Relaxed structures from a DFT study of gaseous GeF3I; name: trifluoroiodogermane

They can include metastable forms and fragments. An ion may have rearranged or come apart. Learned potentials proposed many of the starting structures.

The neutral form of GeF3I (3 F, 1 Ge and 1 I atoms, singlet), relaxed in ωB97X-D3(BJ):
5
pbc="F F F"
Ge 0.079 0.006 0.055
F 1.388 -0.878 -0.595
F 0.615 1.62 0.219
F -0.171 -0.588 1.636
I -1.911 -0.161 -1.315

The cation of GeF3I (3 F, 1 Ge and 1 I atoms, charge +1, doublet), relaxed in ωB97X-D3(BJ):
5
pbc="F F F"
Ge 0.221 -0.008 0.17
F 1.381 -0.949 -0.596
F 0.562 1.639 0.214
F -0.329 -0.66 1.616
I -1.834 -0.023 -1.404

The anion of GeF3I (3 F, 1 Ge and 1 I atoms, charge -1, doublet), relaxed in ωB97X-D3(BJ):
5
pbc="F F F"
Ge 0.042 0.282 -0.013
F 1.317 -0.769 -0.651
F 1.092 1.631 0.552
F -0.215 -0.497 1.556
I -2.235 -0.646 -1.445
